Relaxed structures: I41md TaAs(103) on F-43m BeTe(110)

5 cells of TaAs(103) on 6 of BeTe(110), with [3-1-1] along [1-10]; the film is strained by +1.4% and −0.4% in the plane and −0.3% along its normal. The learned potential PET-MAD placed the film on the substrate, for up to three pairs of terminations. DFT then relaxed up to 6 Å on each side of the interface, with the rest of the substrate held and the rest of the film rigid, and the same atoms of each slab alone.

The interface (50 As, 60 Be, 50 Ta and 60 Te atoms), relaxed in r2SCAN+rVV10:
220
Lattice="-7.983 0 0 -3.9915 -16.9345 0 0 0 44.8" pbc="T T F"
Te -7.978 -15.634 6.768
Te -3.986 -15.634 6.768
Te -7.978 -9.989 6.768
Te -3.986 -9.989 6.768
Te -7.978 -4.344 6.768
Te -3.986 -4.344 6.768
Be -9.974 -14.522 7.409
Be -5.982 -14.522 7.409
Be -9.974 -8.877 7.409
Be -5.982 -8.877 7.409
Be -5.982 -3.232 7.409
Be -1.99 -3.232 7.409
Be -7.981 -16.922 8.849
Be -3.989 -16.922 8.849
Be -7.981 -11.277 8.849
Be -3.989 -11.277 8.849
Be -7.981 -5.632 8.849
Be -3.989 -5.632 8.849
Te -9.976 -12.698 8.932
Te -5.985 -12.698 8.932
Te -5.985 -7.053 8.932
Te -1.993 -7.053 8.932
Te -5.985 -1.408 8.932
Te -1.993 -1.408 8.932
Te -7.981 -15.535 10.896
Te -3.99 -15.535 10.896
Be -9.977 -14.122 10.922
Be -5.985 -14.122 10.922
Te -7.981 -9.89 10.896
Te -3.99 -9.89 10.896
Be -9.977 -8.478 10.922
Be -5.985 -8.478 10.922
Te -7.981 -4.246 10.896
Te -3.989 -4.246 10.896
Be -5.985 -2.833 10.922
Be -1.994 -2.833 10.922
Te -9.979 -12.701 12.893
Te -5.987 -12.701 12.893
Be -7.983 -11.29 12.893
Be -3.991 -11.29 12.893
Te -5.987 -7.056 12.893
Te -1.996 -7.056 12.893
Be -7.983 -5.645 12.893
Be -3.991 -5.645 12.893
Te -5.987 -1.411 12.893
Te -1.996 -1.411 12.893
Be -3.991 0 12.893
Be 0 0 12.893
Te -7.983 -15.523 14.888
Te -3.991 -15.523 14.888
Be -9.979 -14.112 14.888
Be -5.987 -14.112 14.888
Te -7.983 -9.878 14.888
Te -3.991 -9.878 14.888
Be -5.987 -8.467 14.888
Be -1.996 -8.467 14.888
Te -7.983 -4.234 14.888
Te -3.991 -4.234 14.888
Be -5.987 -2.822 14.888
Be -1.996 -2.822 14.888
Te -9.979 -12.701 16.884
Te -5.987 -12.701 16.884
Be -7.983 -11.29 16.884
Be -3.991 -11.29 16.884
Te -5.987 -7.056 16.884
Te -1.996 -7.056 16.884
Be -7.983 -5.645 16.884
Be -3.991 -5.645 16.884
Te -5.987 -1.411 16.884
Te -1.996 -1.411 16.884
Be -3.991 0 16.884
Be 0 0 16.884
Te -7.983 -15.523 18.88
Te -3.991 -15.523 18.88
Be -9.979 -14.112 18.88
Be -5.987 -14.112 18.88
Te -7.983 -9.878 18.88
Te -3.991 -9.878 18.88
Be -5.987 -8.467 18.88
Be -1.996 -8.467 18.88
Te -7.983 -4.234 18.88
Te -3.991 -4.234 18.88
Be -5.987 -2.822 18.88
Be -1.996 -2.822 18.88
Te -5.989 -7.032 20.802
Be -7.979 -5.652 20.822
Te -5.966 -1.385 20.812
Te -2.002 -1.365 20.836
Be -11.96 -16.924 20.886
Be -8.006 -16.92 20.887
Te -9.968 -12.721 20.922
Te -5.987 -12.727 20.884
Be -3.974 -11.293 20.889
Te -1.973 -7.064 20.851
Be -3.957 -5.668 20.852
Be -7.981 -11.272 20.955
Be -5.993 -8.467 22.734
Te -7.892 -4.115 22.678
Be -5.814 -2.893 22.675
Be -1.992 -2.866 22.706
Be -6.083 -14.317 22.772
Te -3.998 -9.78 22.833
Te -3.886 -4.302 22.843
Te -4.013 -15.606 22.946
Be -9.9 -8.412 22.866
Te -8.077 -15.63 22.979
Be -10.066 -14.127 22.958
Te -7.983 -9.835 23.025
Te -6.386 -12.778 24.534
Te -5.662 -6.809 24.491
Be -4.466 -11.307 24.646
Be -7.606 -5.347 24.673
Te -5.804 -1.666 24.724
Be -7.848 -0.365 24.711
Te -10.338 -12.502 24.788
Te -9.571 -6.769 24.75
Te -1.939 -1.623 24.815
Be -3.957 -0.157 25.004
Be -8.217 -11.291 25.232
Be -3.671 -5.509 25.428
As -7.23 -4.231 26.619
As -5.286 -10.808 26.681
As -4.639 -14.391 26.762
As -6.387 -7.603 26.862
As -7.832 -0.68 26.948
As -3.782 -3.573 27.124
As -8.573 -16.9 27.266
As -9.219 -13.655 27.336
As -10.135 -10.139 27.303
Ta -6.758 -12.923 27.394
As -3.122 -6.785 27.419
Ta -8.544 -6.269 27.446
Ta -1.302 -2.856 27.436
Ta -5.974 -16.375 27.523
Ta -7.571 -9.785 27.454
Ta -3.479 -12.323 27.934
Ta -5.921 -2.21 27.858
Ta -5.286 -5.497 28.044
Ta -10.717 -15.616 28.094
Ta -4.365 -8.89 28.125
As -6.825 -14.779 29.301
As -7.604 -11.453 29.349
As -8.451 -8.057 29.295
As -1.289 -4.649 29.314
As -2.08 -1.286 29.31
Ta -8.251 -16.911 29.889
As -3.591 -14.041 29.925
As -4.37 -10.736 29.926
Ta -9.83 -10.157 29.917
As -6.034 -3.903 29.902
Ta -3.489 -3.4 29.853
As -6.773 -0.577 29.91
Ta -9.023 -13.535 29.955
As -5.213 -7.272 29.964
Ta -2.655 -6.763 29.955
Ta -5.001 -16.182 30.567
Ta -5.795 -12.803 30.599
Ta -6.587 -9.411 30.571
Ta -7.432 -6.021 30.585
Ta -8.223 -2.634 30.566
As -9.058 -15.323 31.851
As -9.856 -11.936 31.851
As -2.672 -8.549 31.851
As -3.47 -5.162 31.851
As -4.268 -1.775 31.851
As -5.822 -14.584 32.489
Ta -11.252 -14.043 32.504
As -6.62 -11.198 32.489
Ta -4.068 -10.656 32.504
As -7.418 -7.811 32.489
Ta -4.866 -7.269 32.504
As -8.217 -4.424 32.489
Ta -5.664 -3.882 32.504
As -1.032 -1.037 32.489
Ta -6.463 -0.495 32.504
Ta -7.225 -16.692 33.138
Ta -8.024 -13.305 33.138
Ta -8.822 -9.918 33.138
Ta -1.637 -6.531 33.138
Ta -2.436 -3.145 33.138
As -11.247 -15.82 34.439
As -4.062 -12.433 34.439
As -4.86 -9.046 34.439
As -5.659 -5.659 34.439
As -6.457 -2.272 34.439
As -8.097 -15.105 34.992
As -8.895 -11.718 34.992
As -9.693 -8.331 34.992
As -2.509 -4.944 34.992
As -3.307 -1.557 34.992
Ta -5.494 -14.542 35.111
Ta -6.293 -11.155 35.111
Ta -7.091 -7.769 35.111
Ta -7.889 -4.382 35.111
Ta -0.705 -0.995 35.111
Ta -10.314 -13.819 35.929
Ta -3.13 -10.432 35.929
Ta -3.928 -7.045 35.929
Ta -4.726 -3.658 35.929
Ta -5.525 -0.271 35.929
As -5.694 -16.373 37.077
As -6.492 -12.986 37.077
As -7.29 -9.599 37.077
As -8.088 -6.212 37.077
As -0.904 -2.825 37.077
Ta -7.843 -15.083 37.431
Ta -8.641 -11.697 37.431
Ta -9.439 -8.31 37.431
Ta -2.255 -4.923 37.431
Ta -3.053 -1.536 37.431
Ta -4.411 -14.292 37.72
Ta -5.21 -10.905 37.72
Ta -6.008 -7.518 37.72
Ta -6.806 -4.131 37.72
Ta -7.604 -0.744 37.72
As -10.186 -15.564 38.104
As -3.001 -12.177 38.104
As -3.8 -8.79 38.104
As -4.598 -5.403 38.104
As -5.396 -2.017 38.104

The strained slab of I41md TaAs(103) alone (50 As and 50 Ta atoms), relaxed in r2SCAN+rVV10:
100
Lattice="-7.983 0 0 -3.9915 -16.9345 0 0 0 25.6" pbc="T T F"
As -4.681 -14.344 7.069
As -5.479 -10.957 7.069
As -6.278 -7.57 7.069
As -7.076 -4.183 7.069
As -7.874 -0.796 7.069
As -9.275 -13.583 7.674
As -10.074 -10.196 7.674
As -2.889 -6.809 7.674
As -3.687 -3.423 7.674
As -4.486 -0.036 7.674
Ta -5.917 -16.414 7.962
Ta -6.716 -13.027 7.962
Ta -7.514 -9.64 7.962
Ta -8.312 -6.253 7.962
Ta -1.127 -2.866 7.962
Ta -10.719 -15.688 8.385
Ta -3.534 -12.301 8.385
Ta -4.333 -8.914 8.385
Ta -5.131 -5.527 8.385
Ta -5.929 -2.14 8.385
As -6.844 -14.842 9.75
As -7.643 -11.455 9.75
As -8.441 -8.068 9.75
As -1.256 -4.681 9.75
As -2.054 -1.294 9.75
As -3.582 -14.1 10.294
Ta -9.042 -13.561 10.314
As -4.38 -10.713 10.294
Ta -9.84 -10.174 10.314
As -5.178 -7.327 10.294
Ta -2.655 -6.787 10.314
As -5.977 -3.94 10.294
Ta -3.454 -3.4 10.314
As -6.775 -0.553 10.294
Ta -4.252 -0.013 10.314
Ta -4.992 -16.201 10.968
Ta -5.79 -12.814 10.968
Ta -6.589 -9.428 10.968
Ta -7.387 -6.041 10.968
Ta -8.185 -2.654 10.968
As -9.043 -15.34 12.243
As -9.841 -11.953 12.243
As -2.656 -8.566 12.243
As -3.454 -5.18 12.243
As -4.253 -1.793 12.243
As -5.806 -14.602 12.88
Ta -11.237 -14.06 12.896
As -6.604 -11.215 12.88
Ta -4.052 -10.673 12.896
As -7.403 -7.828 12.88
Ta -4.85 -7.286 12.896
As -8.201 -4.441 12.88
Ta -5.649 -3.899 12.896
As -1.016 -1.054 12.88
Ta -6.447 -0.512 12.896
Ta -7.21 -16.71 13.53
Ta -8.008 -13.323 13.53
Ta -8.806 -9.936 13.53
Ta -1.622 -6.549 13.53
Ta -2.42 -3.162 13.53
As -11.231 -15.837 14.831
As -4.046 -12.45 14.831
As -4.845 -9.063 14.831
As -5.643 -5.676 14.831
As -6.441 -2.289 14.831
As -8.081 -15.122 15.384
As -8.88 -11.735 15.384
As -9.678 -8.348 15.384
As -2.493 -4.962 15.384
As -3.292 -1.575 15.384
Ta -5.479 -14.56 15.502
Ta -6.277 -11.173 15.502
Ta -7.075 -7.786 15.502
Ta -7.874 -4.399 15.502
Ta -0.689 -1.012 15.502
Ta -10.299 -13.836 16.32
Ta -3.114 -10.449 16.32
Ta -3.912 -7.063 16.32
Ta -4.711 -3.676 16.32
Ta -5.509 -0.289 16.32
As -5.678 -16.39 17.469
As -6.476 -13.003 17.469
As -7.274 -9.616 17.469
As -8.073 -6.229 17.469
As -0.888 -2.842 17.469
Ta -7.827 -15.101 17.822
Ta -8.626 -11.714 17.822
Ta -9.424 -8.327 17.822
Ta -2.239 -4.94 17.822
Ta -3.037 -1.553 17.822
Ta -4.396 -14.309 18.111
Ta -5.194 -10.922 18.111
Ta -5.992 -7.535 18.111
Ta -6.791 -4.148 18.111
Ta -7.589 -0.761 18.111
As -10.171 -15.582 18.495
As -2.986 -12.195 18.495
As -3.784 -8.808 18.495
As -4.582 -5.421 18.495
As -5.381 -2.034 18.495
